Relaxed crystal structures

Li4Ta3NbO12 (R3), relaxed in HSE06:
{"group": "R3", "cell": {"a": 5.136, "c": 27.593}, "sites": [["Li", "3a", 0, 0, 0], ["Li", "3a", 0, 0, 0.2489], ["Li", "3a", 0, 0, 0.4985], ["Li", "3a", 0, 0, 0.7479], ["Ta", "3a", 0, 0, 0.1401], ["Ta", "3a", 0, 0, 0.3901], ["Ta", "3a", 0, 0, 0.8902], ["Nb", "3a", 0, 0, 0.6398], ["O", "9b", 0.0485, 0.7047, 0.3564], ["O", "9b", 0.049, 0.344, 0.1065], ["O", "9b", 0.0494, 0.3427, 0.6064], ["O", "9b", 0.0492, 0.7051, 0.8565]]}

CaThNb2O8 (C2), relaxed in HSE06:
{"group": "C2", "cell": {"a": 7.184, "b": 11.211, "c": 5.139, "beta": 131.17}, "sites": [["Ca", "2a", 0, 0, 0], ["Th", "2b", 0, 0.7413, 0.5], ["Nb", "2a", 0, 0.4767, 0], ["Nb", "2b", 0, 0.2669, 0.5], ["O", "4c", 0.1496, 0.5786, 0.9054], ["O", "4c", 0.158, 0.1651, 0.4181], ["O", "4c", 0.2373, 0.4007, 0.4377], ["O", "4c", 0.2434, 0.3354, 0.9472]]}

Li7NbO6 (R3), relaxed in HSE06:
{"group": "R3", "cell": {"a": 5.508, "c": 14.542}, "sites": [["Li", "3a", 0, 0, 0], ["Li", "9b", 0.0053, 0.3889, 0.463], ["Li", "9b", 0.0153, 0.7284, 0.5656], ["Nb", "3a", 0, 0, 0.3492], ["O", "9b", 0.0495, 0.6762, 0.0959], ["O", "9b", 0.0562, 0.3543, 0.9335]]}

Li7NbO6 (P1), relaxed in HSE06:
{"group": "P1", "cell": {"a": 5.404, "b": 5.296, "c": 5.94, "alpha": 61.91, "beta": 117.51, "gamma": 119.67}, "sites": [["Nb", "1a", 0, 0, 0], ["O", "1a", 0.7812, 0.9223, 0.241], ["O", "1a", 0.1155, 0.6303, 0.2651], ["O", "1a", 0.3816, 0.2479, 0.212], ["O", "1a", 0.2295, 0.0806, 0.7768], ["O", "1a", 0.933, 0.3891, 0.772], ["O", "1a", 0.6488, 0.7568, 0.7796], ["Li", "1a", 0.3613, 0.688, 0.0188], ["Li", "1a", 0.6513, 0.3071, -0.0399], ["Li", "1a", 0.1661, 0.2409, 0.391], ["Li", "1a", 0.7586, 0.4733, 0.3843], ["Li", "1a", 0.5111, 0.9198, 0.3871], ["Li", "1a", 0.9112, 0.7703, 0.6378], ["Li", "1a", 0.2556, 0.5043, 0.6537]]}

Li7NbO6 (P1), relaxed in HSEsol:
{"group": "P1", "cell": {"a": 5.35, "b": 5.258, "c": 5.897, "alpha": 61.97, "beta": 117.32, "gamma": 119.61}, "sites": [["Nb", "1a", 0, 0, 0], ["O", "1a", 0.7816, 0.9217, 0.2425], ["O", "1a", 0.1148, 0.6287, 0.2644], ["O", "1a", 0.384, 0.2482, 0.2108], ["O", "1a", 0.2307, 0.081, 0.7758], ["O", "1a", 0.934, 0.3906, 0.7729], ["O", "1a", 0.647, 0.7573, 0.7791], ["Li", "1a", 0.361, 0.6882, 0.0152], ["Li", "1a", 0.6525, 0.3096, 0.9641], ["Li", "1a", 0.1682, 0.2408, 0.3913], ["Li", "1a", 0.759, 0.4728, 0.3862], ["Li", "1a", 0.5111, 0.9184, 0.3869], ["Li", "1a", 0.911, 0.7711, 0.6374], ["Li", "1a", 0.2553, 0.5035, 0.6524]]}

Sc11Nb3O24 (P1), relaxed in HSE06:
{"group": "P1", "cell": {"a": 7.851, "b": 7.873, "c": 7.911, "alpha": 71.32, "beta": 72.29, "gamma": 72.35}, "sites": [["Sc", "1a", 0, 0, 0], ["Sc", "1a", 0.0205, 0.7948, 0.6771], ["Sc", "1a", 0.1776, 0.357, 0.8837], ["Sc", "1a", 0.2126, 0.1606, 0.5555], ["Sc", "1a", 0.3155, 0.9706, 0.2184], ["Sc", "1a", 0.4991, 0.4951, 0.4864], ["Sc", "1a", 0.5351, 0.283, 0.1758], ["Sc", "1a", 0.678, 0.862, 0.3821], ["Sc", "1a", 0.7101, 0.6492, 0.0641], ["Sc", "1a", 0.8227, 0.4645, 0.7123], ["Sc", "1a", 0.8922, 0.1788, 0.3504], ["Nb", "1a", 0.0991, 0.5817, 0.2864], ["Nb", "1a", 0.3938, 0.6757, 0.8414], ["Nb", "1a", 0.6064, 0.079, 0.776], ["O", "1a", 0.0204, 0.2417, 0.7839], ["O", "1a", 0.0219, 0.35, 0.402], ["O", "1a", 0.0989, 0.1638, 0.1092], ["O", "1a", 0.1119, 0.9901, 0.4593], ["O", "1a", 0.1882, 0.8041, 0.1574], ["O", "1a", 0.2034, 0.8916, 0.7835], ["O", "1a", 0.2511, 0.5081, 0.0327], ["O", "1a", 0.2805, 0.5876, 0.6895], ["O", "1a", 0.3293, 0.4337, 0.3639], ["O", "1a", 0.3794, 0.213, 0.6919], ["O", "1a", 0.4367, 0.0647, 0.3706], ["O", "1a", 0.4763, 0.1492, 0.0069], ["O", "1a", 0.5205, 0.7444, 0.2851], ["O", "1a", 0.5157, 0.8376, 0.8946], ["O", "1a", 0.5882, 0.662, 0.6175], ["O", "1a", 0.6053, 0.4891, 0.9469], ["O", "1a", 0.691, 0.302, 0.646], ["O", "1a", 0.6904, 0.4018, 0.2693], ["O", "1a", 0.741, 0.985, 0.5556], ["O", "1a", 0.7779, 0.0788, 0.1923], ["O", "1a", 0.83, 0.9383, 0.8679], ["O", "1a", 0.8813, 0.7059, 0.1917], ["O", "1a", 0.9332, 0.5635, 0.8677], ["O", "1a", 0.971, 0.6568, 0.5085]]}

ZnZrNb2O8 (P2), relaxed in HSE06:
{"group": "P2", "cell": {"a": 4.811, "b": 5.737, "c": 5.053, "beta": 91.16}, "sites": [["Zn", "1a", 0, 0, 0], ["Zr", "1b", 0, 0.3758, 0.5], ["Nb", "1c", 0.5, 0.5272, 0], ["Nb", "1d", 0.5, 0.8889, 0.5], ["O", "2e", 0.2337, 0.0842, 0.3442], ["O", "2e", 0.2424, 0.3247, 0.8385], ["O", "2e", 0.2772, 0.59, 0.3173], ["O", "2e", 0.2884, 0.8055, 0.8115]]}

ZnZrNb2O8 (C2/c), relaxed in HSE06:
{"group": "C2/c", "cell": {"a": 9.608, "b": 11.43, "c": 5.047, "beta": 91.19}, "sites": [["Zn", "4e", 0, 0.1599, 0.25], ["Zr", "4e", 0, 0.6532, 0.25], ["Nb", "8f", 0.2384, 0.9085, 0.2578], ["O", "8f", 0.1151, 0.8052, 0.097], ["O", "8f", 0.1226, 0.3132, 0.0846], ["O", "8f", 0.1413, 0.9472, 0.5746], ["O", "8f", 0.1401, 0.4461, 0.5525]]}

BiTiNbO6 (Pna21), relaxed in HSEsol:
{"group": "Pna2_1", "cell": {"a": 10.935, "b": 5.283, "c": 7.45}, "sites": [["Bi", "4a", 0.0406, 0.5587, 0.265], ["Ti", "4a", 0.139, 0.0354, 0.009], ["Nb", "4a", 0.148, 0.0403, 0.5207], ["O", "4a", 0.9744, 0.2294, 0.0522], ["O", "4a", 0.974, 0.2332, 0.4822], ["O", "4a", 0.2106, 0.3671, 0.077], ["O", "4a", 0.2154, 0.3719, 0.4583], ["O", "4a", 0.143, 0.9466, 0.2659], ["O", "4a", 0.1204, 0.161, 0.7686]]}
